Relaxed structures from a DFT study of interstitial C near the interface of SiO2 on the polar faces of 4H-SiC

They can include metastable forms and reference structures, such as a clean host or a free molecule. Learned potentials proposed many of the starting structures, and made any amorphous part.

A periodic cell (C92H8O63Si120), relaxed in r2SCAN:
283
Lattice="11.0972 0 0 -0.4268 11.089 0 -0.8096 0.6209 25.9901" pbc="T T T"
C 4.056 4.639 0.473
C 4.925 1.649 0.616
C 3.161 7.63 0.59
C 10.844 0.115 0.744
C 7.956 1.05 0.7
C 1.879 2.387 0.742
C 7.034 3.89 0.739
C 0.959 5.302 0.689
C 6.152 6.869 0.662
C 8.271 9.03 0.672
C 5.294 9.826 0.742
C 2.308 10.567 0.726
C 10.007 3.056 0.764
C 9.177 6.066 0.78
C 0.166 8.291 0.768
Si 2.736 5.854 1.12
Si 3.619 2.907 1.212
Si 5.741 5.129 1.247
Si 7.028 10.337 1.218
Si 6.591 2.182 1.322
Si 7.853 7.319 1.309
Si 4.868 8.093 1.285
Si 1.878 8.821 1.296
Si 4.026 11.058 1.319
Si 1.452 0.666 1.359
Si 0.597 3.583 1.364
Si 8.732 4.321 1.369
Si -0.235 6.587 1.407
Si 9.973 9.503 1.356
Si 9.626 1.37 1.474
C 3.613 2.908 3.146
C 5.733 5.104 3.141
C 2.722 5.84 3.063
C 7.033 10.338 3.131
C 1.461 0.673 3.243
C 6.589 2.159 3.213
C 0.608 3.613 3.246
C 8.726 4.362 3.246
C 7.88 7.313 3.186
C 4.869 8.079 3.176
C 1.879 8.809 3.182
C 9.988 9.525 3.242
C 4.028 11.059 3.194
C 9.595 1.396 3.312
C -0.232 6.574 3.265
Si 4.424 6.302 3.716
Si 6.627 8.595 3.733
Si 6.165 0.437 3.83
Si 3.177 1.19 3.84
Si 5.305 3.393 3.829
Si 2.329 4.13 3.802
Si 7.427 5.602 3.836
Si 1.486 7.076 3.819
Si 3.567 9.343 3.779
Si 0.202 1.9 3.909
Si 8.291 2.64 3.879
Si 10.435 4.849 3.88
Si 9.574 7.806 3.876
Si 0.606 10.031 3.863
Si 8.718 10.76 3.88
C 4.413 6.277 5.583
C 6.649 8.606 5.6
C 6.163 0.425 5.732
C 5.311 3.392 5.737
C 2.332 4.131 5.725
C 7.428 5.608 5.739
C 1.484 7.079 5.724
C 3.567 9.341 5.662
C 3.181 1.18 5.75
C 0.195 1.9 5.787
C 8.291 2.639 5.763
C 10.434 4.854 5.763
C 9.572 7.807 5.764
C 0.613 10.031 5.765
C 8.715 10.763 5.77
Si 4.879 8.063 5.895
Si 1.478 0.671 6.4
Si 9.573 1.401 6.385
Si 6.579 2.146 6.374
Si 3.611 2.904 6.383
Si 0.632 3.633 6.379
Si 8.717 4.37 6.376
Si 5.719 5.137 6.37
Si 2.754 5.855 6.36
Si -0.225 6.584 6.368
Si 7.838 7.335 6.373
Si 1.904 8.797 6.371
Si 9.998 9.533 6.397
Si 7.002 10.285 6.377
Si 4.037 11.029 6.372
C 5.279 7.679 7.528
C -0.2 6.584 8.25
C 1.477 0.674 8.295
C 9.575 1.392 8.261
C 6.582 2.117 8.263
C 3.607 2.898 8.289
C 0.646 3.633 8.261
C 8.73 4.361 8.258
C 5.726 5.077 8.273
C 2.78 5.87 8.284
C 7.899 7.338 8.267
C 1.902 8.807 8.275
C 10.002 9.543 8.287
C 6.991 10.262 8.293
C 4.027 11.031 8.283
Si 9.181 6.117 8.849
C 4.859 8.103 8.767
Si 7.874 0.91 8.923
Si 4.877 1.667 8.945
Si 1.91 2.404 8.932
Si 10.039 3.11 8.861
Si 6.993 3.842 8.86
Si 4.043 4.613 8.944
Si 1.065 5.351 8.917
Si 6.205 6.795 8.94
Si 0.187 8.309 8.908
Si 8.295 9.04 8.932
Si 2.329 10.529 8.929
Si -0.664 11.269 8.917
Si 3.104 7.58 9.032
Si 5.295 9.876 9.041
C 10.059 3.091 10.726
C 6.999 3.829 10.714
C 9.185 6.109 10.701
C 7.886 0.913 10.842
C 1.914 2.407 10.843
C 1.065 5.339 10.836
C 0.198 8.296 10.807
C 8.298 9.037 10.832
C 2.334 10.52 10.825
C -0.662 11.271 10.814
C 4.883 1.65 10.884
C 4.05 4.611 10.857
C 6.227 6.774 10.872
C 3.172 7.558 10.91
C 5.322 9.811 10.916
Si 8.742 4.348 11.131
Si 1.477 0.674 11.431
Si 5.796 5.071 11.445
Si -0.243 6.557 11.423
Si 7.907 7.278 11.445
Si 10.017 9.54 11.424
Si 9.594 1.423 11.47
Si 6.614 2.153 11.476
Si 3.607 2.901 11.524
Si 0.611 3.618 11.473
Si 2.768 5.829 11.507
Si 4.933 8.035 11.491
Si 1.89 8.804 11.471
Si 7.04 10.28 11.494
Si 4.019 11.007 11.531
C 8.746 4.335 12.856
C 1.483 0.676 13.292
C 5.824 5.06 13.327
C -0.272 6.531 13.33
C 7.924 7.266 13.344
C 1.879 8.798 13.339
C 10.026 9.557 13.297
C 6.626 2.166 13.415
C 0.574 3.623 13.431
C 2.791 5.849 13.408
C 4.932 8.046 13.449
C 7.036 10.277 13.378
C 4.02 10.98 13.444
C 9.592 1.449 13.453
C 3.589 2.914 13.49
Si 7.647 5.431 13.843
Si 8.364 2.873 13.912
Si 10.205 4.788 13.881
Si 1.429 7.068 13.938
Si 9.614 7.814 13.896
Si 0.622 10.047 13.924
Si 6.176 0.421 14.001
Si 3.166 1.147 13.998
Si 0.231 1.874 14.016
Si 5.353 3.398 14.007
Si 4.566 6.289 13.968
Si 6.677 8.52 14.011
Si 8.742 10.778 13.969
Si 2.253 4.186 14.078
Si 3.566 9.21 14.068
C 8.735 4.395 15.183
H 1.261 7.143 15.383
O 9.569 7.96 15.529
O 6.05 0.421 15.616
O 2.958 1.038 15.63
O 5.504 3.599 15.644
O 4.794 6.149 15.6
O 7.009 8.567 15.645
O 0.673 10.221 15.571
O 8.755 10.529 15.604
O 0.431 1.666 15.681
O 1.994 4.464 15.696
O 3.328 8.937 15.686
Si 8.508 9.018 16.173
Si 1.532 0.555 16.255
H 8.72 4.433 16.269
Si 5.183 4.895 16.564
H 10.398 1.753 17.104
Si 2.396 5.122 17.13
O 2.441 6.739 17.131
Si 3.078 8.236 17.142
Si 6.219 0.745 17.174
O 7.446 1.785 17.322
O 3.875 4.558 17.454
O 6.275 5.265 17.692
O 8.763 8.974 17.744
O 4.885 1.455 17.776
O 4.543 8.169 17.811
O 6.078 10.406 17.901
O 1.228 11.51 17.856
O 10.013 1.533 17.965
O 2.089 9.101 18.091
O 1.487 4.566 18.349
Si 8.602 2.157 18.389
O 8.72 3.778 18.525
O 8.946 6.485 18.712
Si 5.575 9.061 18.66
Si 8.389 7.989 18.965
Si 1.473 10.322 18.959
O 6.777 8.063 19.07
Si 4.553 2.21 19.176
O 2.989 2.59 19.305
Si 5.884 5.031 19.289
O 5.484 3.477 19.458
Si 8.703 5.079 19.493
O 0.05 10.015 19.65
Si 1.876 3.69 19.67
O 8.147 1.456 19.777
H 4.837 5.932 19.762
O 4.839 9.541 20.002
O 0.524 2.981 20.218
O 7.235 5.226 20.163
O 2.491 10.66 20.197
O 4.961 1.151 20.319
O 9.041 8.583 20.307
O 9.811 4.872 20.644
Si 4.046 10.752 20.692
Si 10.083 9.701 20.823
O 2.428 4.649 20.886
Si 8.658 1.173 21.277
Si -0.522 3.602 21.302
O 9.246 10.997 21.311
O 9.505 2.485 21.731
O 1.04 6.706 21.735
O -0.227 9.047 22.08
O 7.34 0.932 22.207
Si 1.639 5.258 22.17
O 4.512 10.653 22.242
O 0.401 4.228 22.504
Si 0.185 7.646 22.741
Si 5.615 11.526 23.064
O 9.952 6.806 23.176
O 2.52 5.536 23.499
O 5.214 1.58 23.818
O 1.132 7.915 24.033
O 8.82 4.463 24.069
O 4.095 3.711 24.183
O 3.93 8.191 24.235
O 6.673 8.257 24.242
O 2.613 1.593 24.339
O 9.767 2.042 24.305
O 5.076 5.997 24.281
O 2.375 10.122 24.301
O 8.706 10.384 24.307
O 6.159 10.667 24.307
O -0.009 11.246 24.306
Si 9.577 5.879 24.439
Si 3.674 5.185 24.581
Si 4.064 2.219 24.723
Si 2.434 8.567 24.733
Si 5.317 7.522 24.784
Si 7.316 9.675 24.811
Si 1.491 11.328 24.873
Si 9.628 11.633 24.868
Si 8.794 3.132 25.024
O 7.439 2.158 25.298
O -0.112 5.657 25.255
O 8.536 6.763 25.322
H 0.986 3.02 25.636
H 6.27 4.487 25.635
H 4.446 10.457 25.64
H -0.681 8.862 25.663

A periodic cell (C92H8O63Si120), relaxed in r2SCAN:
283
Lattice="11.0972 0 0 -0.4268 11.089 0 -0.8096 0.6209 25.9901" pbc="T T T"
C 4.046 4.652 0.487
C 4.916 1.657 0.62
C 3.151 7.642 0.603
C 10.832 0.127 0.747
C 7.942 1.06 0.717
C 1.868 2.4 0.743
C 0.951 5.317 0.707
C 6.141 6.88 0.681
C 8.257 9.042 0.686
C 2.297 10.578 0.729
C 9.994 3.068 0.772
C 7.016 3.908 0.764
C 9.163 6.082 0.801
C 0.156 8.303 0.773
C 5.284 9.834 0.755
Si 2.732 5.869 1.144
Si 3.61 2.917 1.215
Si 7.014 10.341 1.244
Si 6.578 2.193 1.333
Si 5.722 5.148 1.279
Si 7.835 7.336 1.338
Si 4.858 8.104 1.309
Si 1.868 8.833 1.306
Si 4.015 11.066 1.328
Si 1.442 0.678 1.359
Si 0.587 3.596 1.369
Si 8.719 4.334 1.382
Si -0.245 6.601 1.418
Si 9.962 9.514 1.361
Si 9.614 1.381 1.48
C 3.603 2.92 3.147
C 2.725 5.859 3.094
C 1.449 0.686 3.241
C 6.576 2.17 3.223
C 0.6 3.625 3.25
C 5.711 5.129 3.181
C 7.856 7.335 3.221
C 4.854 8.094 3.19
C 1.871 8.821 3.188
C 9.977 9.536 3.244
C 7.016 10.336 3.16
C 4.016 11.068 3.199
C 9.583 1.404 3.318
C 8.716 4.373 3.257
C -0.242 6.587 3.274
Si 6.15 0.445 3.837
Si 3.166 1.2 3.835
Si 5.292 3.405 3.834
Si 2.323 4.146 3.805
Si 4.42 6.355 3.792
Si 1.479 7.091 3.826
Si 6.575 8.598 3.807
Si 3.568 9.342 3.806
Si 0.192 1.911 3.907
Si 8.28 2.648 3.881
Si 10.428 4.86 3.882
Si 7.417 5.613 3.85
Si 9.562 7.819 3.88
Si 0.596 10.043 3.859
Si 8.704 10.766 3.883
C 6.15 0.429 5.737
C 3.164 1.198 5.743
C 5.303 3.398 5.74
C 2.328 4.144 5.726
C 4.418 6.345 5.683
C 1.48 7.092 5.729
C 6.586 8.6 5.694
C 3.56 9.348 5.659
C 0.184 1.912 5.786
C 8.283 2.642 5.767
C 10.431 4.862 5.766
C 7.428 5.609 5.751
C 9.567 7.815 5.767
C 0.594 10.048 5.758
C 8.704 10.768 5.772
Si 4.859 8.09 6.291
Si 1.466 0.683 6.389
Si 9.566 1.403 6.38
Si 6.571 2.142 6.368
Si 3.602 2.914 6.377
Si 0.631 3.64 6.374
Si 8.719 4.369 6.374
Si 5.718 5.14 6.369
Si 2.754 5.866 6.362
Si -0.222 6.592 6.361
Si 7.835 7.337 6.371
Si 1.895 8.824 6.355
Si 9.989 9.541 6.39
Si 6.992 10.285 6.378
Si 4.01 11.037 6.356
C 5.517 7.452 7.958
C 4.542 8.403 8.134
C -0.159 6.575 8.247
C 1.464 0.686 8.288
C 9.574 1.381 8.261
C 6.592 2.074 8.261
C 3.607 2.913 8.287
C 0.655 3.633 8.261
C 8.756 4.335 8.261
C 5.775 4.969 8.268
C 2.796 5.871 8.283
C 8.006 7.291 8.262
C 1.837 8.837 8.266
C 9.985 9.541 8.284
C 6.988 10.244 8.292
C 3.993 11.092 8.275
Si 9.259 6.076 8.845
Si 7.88 0.88 8.92
Si 4.872 1.683 8.939
Si 1.914 2.407 8.925
Si 10.057 3.091 8.858
Si 7.036 3.764 8.856
Si 4.056 4.612 8.94
Si 1.092 5.345 8.914
Si 3.073 7.619 8.944
Si 0.168 8.312 8.902
Si 8.295 9.025 8.928
Si 2.309 10.546 8.913
Si -0.668 11.264 8.91
Si 6.478 6.528 9.045
Si 5.253 9.902 8.952
C 10.071 3.077 10.725
C 7.013 3.814 10.713
C 9.198 6.094 10.7
C 7.892 0.9 10.839
C 1.922 2.401 10.839
C 1.076 5.332 10.832
C 3.201 7.559 10.833
C 0.202 8.286 10.802
C 8.305 9.024 10.826
C 5.321 9.78 10.84
C 2.334 10.519 10.809
C -0.658 11.262 10.809
C 4.891 1.645 10.879
C 4.061 4.602 10.851
C 6.225 6.775 10.864
Si 8.758 4.331 11.132
Si 1.481 0.668 11.422
Si 5.797 5.045 11.449
Si -0.229 6.549 11.423
Si 7.932 7.278 11.449
Si 1.904 8.798 11.436
Si 10.026 9.532 11.418
Si 9.601 1.41 11.467
Si 6.621 2.137 11.476
Si 3.613 2.891 11.519
Si 0.622 3.611 11.47
Si 2.783 5.832 11.477
Si 4.924 8.041 11.454
Si 7.035 10.264 11.465
Si 4.025 10.992 11.497
C 8.757 4.323 12.857
C 1.49 0.666 13.281
C 5.836 5.052 13.318
C -0.263 6.521 13.328
C 7.932 7.253 13.335
C 1.892 8.787 13.309
C 10.032 9.546 13.29
C 9.6 1.438 13.449
C 6.634 2.155 13.413
C 0.582 3.613 13.426
C 2.802 5.847 13.383
C 4.94 8.036 13.411
C 7.035 10.263 13.353
C 4.031 10.967 13.416
C 3.597 2.907 13.485
Si 7.659 5.418 13.842
Si 8.374 2.86 13.912
Si 10.216 4.777 13.881
Si 4.572 6.282 13.948
Si 1.442 7.063 13.922
Si 9.623 7.805 13.892
Si 0.633 10.036 13.908
Si 6.181 0.408 13.989
Si 3.175 1.134 13.982
Si 0.24 1.862 14.01
Si 5.361 3.388 14.003
Si 6.681 8.511 13.991
Si 3.573 9.2 14.044
Si 8.744 10.765 13.955
Si 2.262 4.183 14.065
C 8.743 4.386 15.183
H 1.282 7.147 15.367
O 9.564 7.949 15.522
O 6.052 0.408 15.604
O 2.971 1.017 15.614
O 5.514 3.601 15.636
O 4.802 6.15 15.58
O 7.003 8.555 15.625
O 0.686 10.205 15.554
O 8.746 10.516 15.589
O 0.443 1.653 15.672
O 2.001 4.472 15.68
O 3.343 8.923 15.662
Si 1.544 0.539 16.243
Si 8.499 9.006 16.163
H 8.726 4.426 16.269
Si 5.19 4.9 16.552
H 10.406 1.749 17.11
Si 2.4 5.123 17.121
O 2.446 6.739 17.118
Si 3.087 8.235 17.127
Si 6.221 0.737 17.164
O 7.449 1.775 17.312
O 3.88 4.56 17.437
O 6.278 5.273 17.68
O 8.755 8.964 17.732
O 4.885 1.449 17.762
O 4.549 8.167 17.799
O 1.232 11.503 17.844
O 6.081 10.399 17.891
O 10.013 1.523 17.965
O 2.098 9.104 18.072
O 1.494 4.567 18.339
Si 8.601 2.15 18.386
O 8.72 3.772 18.515
O 8.947 6.478 18.703
Si 5.578 9.057 18.656
Si 8.39 7.981 18.959
Si 1.477 10.317 18.952
O 6.778 8.057 19.067
Si 4.557 2.206 19.163
O 2.995 2.596 19.296
Si 5.887 5.029 19.278
O 5.494 3.472 19.433
Si 8.705 5.072 19.487
O 0.055 10.008 19.643
Si 1.88 3.694 19.667
O 8.142 1.453 19.774
H 4.837 5.923 19.752
O 4.839 9.538 19.995
O 0.529 2.981 20.209
O 7.236 5.222 20.153
O 2.496 10.658 20.186
O 4.965 1.148 20.305
O 9.048 8.576 20.295
O 9.812 4.865 20.637
Si 4.05 10.752 20.687
Si 10.086 9.696 20.818
O 2.425 4.656 20.883
Si 8.655 1.168 21.275
Si -0.518 3.597 21.299
O 9.243 10.99 21.298
O 9.51 2.477 21.723
O 1.03 6.704 21.742
O -0.228 9.045 22.077
O 7.338 0.932 22.205
Si 1.637 5.259 22.174
O 4.513 10.657 22.236
O 0.403 4.221 22.5
Si 0.181 7.647 22.75
Si 5.61 11.533 23.066
O 9.944 6.815 23.189
O 2.516 5.536 23.503
O 5.204 1.59 23.808
O 1.13 7.919 24.038
O 8.81 4.478 24.082
O 4.094 3.722 24.197
O 2.608 1.601 24.342
O 9.744 2.053 24.308
O 5.069 6.009 24.294
O 3.923 8.202 24.25
O 6.662 8.269 24.258
O 2.361 10.13 24.306
O 8.694 10.393 24.317
O 6.149 10.679 24.313
O -0.02 11.265 24.308
Si 9.565 5.895 24.457
Si 3.668 5.196 24.595
Si 4.06 2.227 24.728
Si 2.427 8.577 24.747
Si 5.308 7.533 24.804
Si 7.304 9.687 24.826
Si 1.48 11.339 24.878
Si 9.615 11.646 24.873
Si 8.777 3.144 25.034
O 7.421 2.169 25.31
O -0.12 5.678 25.269
O 8.521 6.777 25.341
H 0.976 3.035 25.638
H 6.243 4.517 25.66
H -0.691 8.872 25.669
H 4.443 10.462 25.653

A periodic cell (C92H8O63Si120), relaxed in r2SCAN:
283
Lattice="11.0972 0 0 -0.4268 11.089 0 -0.8096 0.6209 25.9901" pbc="T T T"
C 4.066 4.626 0.487
C 4.934 1.627 0.632
C 3.175 7.617 0.609
C 10.855 0.102 0.744
C 7.967 1.032 0.711
C 1.89 2.373 0.741
C 0.976 5.291 0.703
C 6.163 6.854 0.679
C 8.282 9.017 0.681
C 2.321 10.552 0.741
C 10.02 3.041 0.766
C 7.042 3.877 0.751
C 9.19 6.055 0.791
C 0.188 8.281 0.786
C 5.306 9.808 0.764
Si 2.756 5.843 1.144
Si 3.628 2.89 1.216
Si 7.039 10.315 1.241
Si 6.601 2.164 1.326
Si 5.747 5.116 1.265
Si 7.863 7.309 1.324
Si 4.882 8.077 1.31
Si 1.9 8.811 1.325
Si 4.036 11.035 1.344
Si 1.462 0.653 1.361
Si 0.61 3.57 1.365
Si 8.745 4.306 1.369
Si -0.219 6.575 1.413
Si 9.987 9.492 1.358
Si 9.637 1.355 1.476
C 3.621 2.89 3.146
C 2.75 5.832 3.096
C 1.47 0.662 3.243
C 6.601 2.138 3.214
C 0.623 3.601 3.247
C 8.743 4.345 3.244
C 5.741 5.092 3.164
C 7.891 7.304 3.205
C 4.886 8.06 3.2
C 1.909 8.799 3.217
C 10.004 9.515 3.241
C 7.041 10.308 3.161
C 4.036 11.029 3.227
C 9.606 1.379 3.314
C -0.212 6.561 3.268
Si 6.175 0.418 3.841
Si 3.183 1.173 3.843
Si 5.314 3.369 3.819
Si 2.343 4.119 3.806
Si 7.447 5.582 3.831
Si 4.452 6.31 3.773
Si 1.504 7.064 3.832
Si 6.618 8.565 3.787
Si 3.607 9.302 3.847
Si 0.212 1.889 3.908
Si 8.302 2.622 3.875
Si 10.451 4.836 3.877
Si 9.596 7.796 3.866
Si 0.62 10.023 3.866
Si 8.728 10.744 3.883
C 6.169 0.403 5.737
C 3.179 1.171 5.747
C 5.316 3.353 5.719
C 2.345 4.127 5.724
C 7.452 5.582 5.727
C 4.461 6.29 5.667
C 1.504 7.071 5.731
C 9.608 7.802 5.747
C 6.639 8.557 5.678
C 0.199 1.895 5.785
C 8.298 2.622 5.758
C 10.449 4.846 5.758
C 3.617 9.292 5.763
C 0.62 10.031 5.762
C 8.718 10.75 5.769
Si 4.93 8.018 6.193
Si 5.745 5.07 6.334
Si 7.901 7.31 6.337
Si 1.477 0.669 6.402
Si 9.578 1.389 6.382
Si 6.589 2.12 6.37
Si 3.611 2.894 6.379
Si 0.643 3.626 6.376
Si 8.737 4.349 6.367
Si 2.771 5.848 6.372
Si -0.201 6.573 6.364
Si 1.899 8.796 6.382
Si 10.006 9.53 6.393
Si 7.007 10.268 6.388
Si 4.036 11.034 6.383
C 5.22 7.728 7.986
C 8.746 4.343 8.246
C 5.758 4.997 8.215
C -0.18 6.581 8.244
C 7.966 7.306 8.21
C 1.461 0.687 8.294
C 9.571 1.389 8.255
C 6.584 2.092 8.257
C 3.597 2.929 8.281
C 0.647 3.635 8.256
C 2.78 5.886 8.281
C 1.82 8.841 8.265
C 9.969 9.548 8.279
C 6.97 10.262 8.29
C 3.984 11.117 8.271
Si 7.019 3.795 8.845
Si 9.222 6.091 8.835
Si 7.878 0.904 8.928
Si 4.859 1.715 8.948
Si 1.904 2.414 8.934
Si 10.045 3.101 8.859
Si 4.041 4.633 8.935
Si 1.067 5.345 8.922
Si 6.372 6.619 8.861
Si 0.139 8.321 8.911
Si 8.27 9.038 8.922
Si 2.306 10.549 8.932
Si -0.677 11.271 8.918
Si 2.946 7.608 9.043
C 4.638 8.322 9.069
Si 5.254 10.041 9.051
C 10.051 3.097 10.719
C 6.991 3.833 10.693
C 9.177 6.115 10.68
C 6.229 6.765 10.732
C 7.885 0.932 10.838
C 1.902 2.42 10.841
C 4.033 4.636 10.84
C 1.044 5.338 10.832
C 0.158 8.312 10.803
C 8.27 9.05 10.814
C 2.318 10.534 10.824
C -0.677 11.281 10.81
C 4.863 1.689 10.879
C 3.052 7.55 10.907
C 5.322 9.932 10.915
Si 8.733 4.355 11.118
Si 4.886 8.078 11.078
Si 1.461 0.687 11.433
Si 5.78 5.086 11.408
Si -0.259 6.566 11.418
Si 7.886 7.292 11.408
Si 9.988 9.554 11.421
Si 9.585 1.436 11.473
Si 6.602 2.166 11.47
Si 3.591 2.928 11.521
Si 0.595 3.626 11.476
Si 2.737 5.837 11.514
Si 1.845 8.824 11.481
Si 7.028 10.309 11.501
Si 3.997 11.05 11.543
C 8.734 4.346 12.842
C 1.464 0.693 13.292
C 5.811 5.089 13.282
C -0.292 6.545 13.317
C 7.894 7.278 13.297
C 1.854 8.818 13.34
C 10.003 9.573 13.29
C 6.611 2.185 13.401
C 0.557 3.638 13.429
C 2.772 5.863 13.402
C 4.914 8.069 13.387
C 7.022 10.297 13.37
C 3.999 11.005 13.443
C 9.576 1.464 13.452
C 3.572 2.936 13.483
Si 7.628 5.449 13.813
Si 8.346 2.89 13.903
Si 10.187 4.805 13.872
Si 4.559 6.341 13.922
Si 1.411 7.085 13.93
Si 9.583 7.825 13.868
Si 0.603 10.063 13.926
Si 6.159 0.437 13.991
Si 3.15 1.165 13.999
Si 0.214 1.89 14.018
Si 5.34 3.427 13.98
Si 6.624 8.529 13.966
Si 3.571 9.206 14.031
Si 8.721 10.79 13.968
Si 2.239 4.207 14.077
C 8.709 4.419 15.166
H 1.234 7.15 15.376
O 9.531 7.956 15.5
O 6.047 0.446 15.606
O 2.936 1.065 15.63
O 5.505 3.628 15.613
O 4.788 6.167 15.561
O 6.982 8.571 15.607
O 0.649 10.24 15.571
O 8.735 10.534 15.599
O 0.41 1.683 15.681
O 1.973 4.477 15.694
O 3.313 8.955 15.661
Si 8.472 9.016 16.148
Si 1.514 0.572 16.255
H 8.688 4.463 16.252
Si 5.178 4.924 16.532
H 10.385 1.76 17.104
Si 2.394 5.143 17.12
O 2.438 6.758 17.115
Si 3.075 8.257 17.116
Si 6.215 0.756 17.166
O 7.435 1.801 17.327
O 3.875 4.576 17.427
O 6.27 5.284 17.666
O 8.744 8.967 17.718
O 4.876 1.457 17.77
O 4.538 8.188 17.792
O 1.641 0.437 17.855
O 6.083 10.416 17.886
O 10.004 1.535 17.965
O 2.089 9.12 18.075
O 1.495 4.593 18.35
Si 8.595 2.163 18.392
O 8.721 3.784 18.529
Si 5.573 9.072 18.644
O 8.944 6.491 18.709
Si 8.381 7.995 18.95
Si 1.473 10.334 18.951
O 6.769 8.069 19.062
Si 4.549 2.221 19.164
O 2.984 2.602 19.294
Si 5.875 5.046 19.261
O 5.478 3.492 19.433
Si 8.694 5.087 19.492
Si 1.876 3.705 19.664
H 4.825 5.944 19.734
O 0.055 10.02 19.651
O 8.145 1.459 19.782
O 4.841 9.559 19.987
O 7.22 5.238 20.145
O 0.519 3.003 20.207
O 2.493 10.674 20.187
O 4.958 1.17 20.316
O 9.036 8.595 20.288
O 9.794 4.882 20.653
Si 4.048 10.768 20.68
Si 10.084 9.701 20.818
O 2.434 4.649 20.891
Si 8.662 1.174 21.278
Si -0.526 3.613 21.299
O 9.252 10.998 21.315
O 9.51 2.487 21.731
O 1.055 6.708 21.746
O -0.232 9.038 22.076
O 7.348 0.932 22.215
Si 1.646 5.255 22.175
O 4.515 10.661 22.232
O 0.401 4.232 22.502
Si 0.193 7.645 22.746
Si 5.621 11.518 23.065
O 9.966 6.798 23.187
O 2.527 5.522 23.509
O 5.225 1.566 23.835
O 1.138 7.918 24.042
O 8.836 4.454 24.082
O 4.101 3.695 24.205
O 9.781 2.028 24.304
O 5.086 5.981 24.296
O 3.939 8.173 24.252
O 6.683 8.238 24.26
O 2.397 10.112 24.321
O 8.713 10.37 24.315
O 6.162 10.645 24.303
O 0.004 11.223 24.318
O 2.619 1.579 24.353
Si 9.596 5.87 24.449
Si 3.68 5.173 24.592
Si 4.072 2.201 24.738
Si 2.445 8.555 24.749
Si 5.326 7.506 24.799
Si 7.322 9.662 24.817
Si 1.503 11.311 24.888
Si 9.638 11.618 24.869
Si 8.808 3.116 25.027
O 7.457 2.133 25.305
O -0.089 5.65 25.265
O 8.556 6.757 25.334
H 0.997 3.006 25.636
H 6.268 4.481 25.647
H -0.64 8.857 25.68
H 4.459 10.441 25.661
